Relaxed crystal structures

Pd5As (C2/m), relaxed in PBE:
{"group": "C2/m", "cell": {"a": 5.605, "b": 7.82, "c": 8.572, "beta": 98.68}, "sites": [["Pd", "4g", 0, 0.1838, 0], ["Pd", "4i", 0.2566, 0, 0.5068], ["Pd", "4i", 0.3546, 0, 0.8522], ["Pd", "8j", 0.0366, 0.2395, 0.6742], ["As", "4i", 0.2281, 0, 0.2127]]}

Pd5TlAs (P4/mmm), relaxed in PBE:
{"group": "P4/mmm", "cell": {"a": 4.066, "c": 7.175}, "sites": [["Pd", "1a", 0, 0, 0], ["Pd", "4i", 0, 0.5, 0.2934], ["Tl", "1c", 0.5, 0.5, 0], ["As", "1b", 0, 0, 0.5]]}

Pd3As (I-4), relaxed in PBE:
{"group": "I-4", "cell": {"a": 10.117, "c": 4.899}, "sites": [["Pd", "8g", 0.0766, 0.112, 0.2395], ["Pd", "8g", 0.3648, 0.032, 0.9775], ["Pd", "8g", 0.1726, 0.2202, 0.7549], ["As", "8g", 0.2826, 0.0445, 0.4798]]}

Pd9As (C2/m), relaxed in PBE:
{"group": "C2/m", "cell": {"a": 5.588, "b": 7.877, "c": 14.085, "beta": 95.69}, "sites": [["Pd", "4g", 0, 0.1845, 0], ["Pd", "4i", 0.2513, 0, 0.5014], ["Pd", "8j", 0.0241, 0.2487, 0.5999], ["Pd", "4i", 0.3001, 0, 0.7018], ["Pd", "4i", 0.7956, 0, 0.6971], ["Pd", "8j", 0.0708, 0.2419, 0.8043], ["Pd", "4i", 0.37, 0, 0.9109], ["As", "4i", 0.7932, 0, 0.8728]]}

RhPd8As (C2/m), relaxed in PBE:
{"group": "C2/m", "cell": {"a": 5.618, "b": 7.841, "c": 13.929, "beta": 95.44}, "sites": [["Rh", "4g", 0, 0.1847, 0], ["Pd", "4i", 0.2511, 0, 0.5006], ["Pd", "8j", 0.0234, 0.2491, 0.6008], ["Pd", "4i", 0.2974, 0, 0.7027], ["Pd", "4i", 0.7959, 0, 0.701], ["Pd", "8j", 0.0701, 0.2448, 0.8055], ["Pd", "4i", 0.3604, 0, 0.9128], ["As", "4i", 0.7881, 0, 0.8814]]}

NiPd8As (C2/m), relaxed in PBE:
{"group": "C2/m", "cell": {"a": 5.647, "b": 7.704, "c": 13.785, "beta": 94.63}, "sites": [["Ni", "4g", 0, 0.1852, 0], ["Pd", "4i", 0.2509, 0, 0.5006], ["Pd", "8j", 0.0202, 0.2491, 0.6029], ["Pd", "4i", 0.2911, 0, 0.7067], ["Pd", "4i", 0.7887, 0, 0.7042], ["Pd", "8j", 0.0585, 0.2449, 0.8127], ["Pd", "4i", 0.3419, 0, 0.9204], ["As", "4i", 0.7826, 0, 0.8886]]}

Pd8As (Cmmm), relaxed in PBE:
{"group": "Cmmm", "cell": {"a": 3.971, "b": 18.033, "c": 3.987}, "sites": [["As", "2a", 0, 0, 0], ["Pd", "4i", 0, 0.4168, 0], ["Pd", "4j", 0, 0.0832, 0.5], ["Pd", "4i", 0, 0.1948, 0], ["Pd", "4j", 0, 0.3037, 0.5]]}

RhPd8As (C2/m), relaxed in PBE:
{"group": "C2/m", "cell": {"a": 5.555, "b": 7.865, "c": 14.072, "beta": 95.43}, "sites": [["Pd", "4g", 0, 0.183, 0], ["Pd", "4i", 0.251, 0, 0.4996], ["Pd", "8j", 0.0254, 0.2486, 0.6013], ["Pd", "4i", 0.3033, 0, 0.7019], ["Rh", "4i", 0.7977, 0, 0.6959], ["Pd", "8j", 0.074, 0.2409, 0.8036], ["Pd", "4i", 0.3753, 0, 0.9109], ["As", "4i", 0.8007, 0, 0.8698]]}

Pd8PtAs (C2/m), relaxed in PBE:
{"group": "C2/m", "cell": {"a": 5.602, "b": 7.868, "c": 14.082, "beta": 95.5}, "sites": [["Pt", "4g", 0, 0.1873, 0], ["Pd", "4i", 0.2512, 0, 0.5014], ["Pd", "8j", 0.0234, 0.2488, 0.5998], ["Pd", "4i", 0.2984, 0, 0.7013], ["Pd", "4i", 0.7939, 0, 0.6968], ["Pd", "8j", 0.0682, 0.2421, 0.8037], ["Pd", "4i", 0.3698, 0, 0.9112], ["As", "4i", 0.7939, 0, 0.8731]]}

RhPd8As (Cmcm), relaxed in PBE:
{"group": "Cmcm", "cell": {"a": 3.998, "b": 39.131, "c": 4.001}, "sites": [["Rh", "4c", 0, 0.25, 0.25], ["As", "4c", 0, 0.7134, 0.25], ["Pd", "4c", 0, 0.1748, 0.25], ["Pd", "4c", 0, 0.3252, 0.25], ["Pd", "4c", 0, 0.6233, 0.25], ["Pd", "4c", 0, 0.8771, 0.25], ["Pd", "4c", 0, 0.0736, 0.25], ["Pd", "4c", 0, 0.4264, 0.25], ["Pd", "4c", 0, 0.5244, 0.25], ["Pd", "4c", 0, 0.9755, 0.25]]}
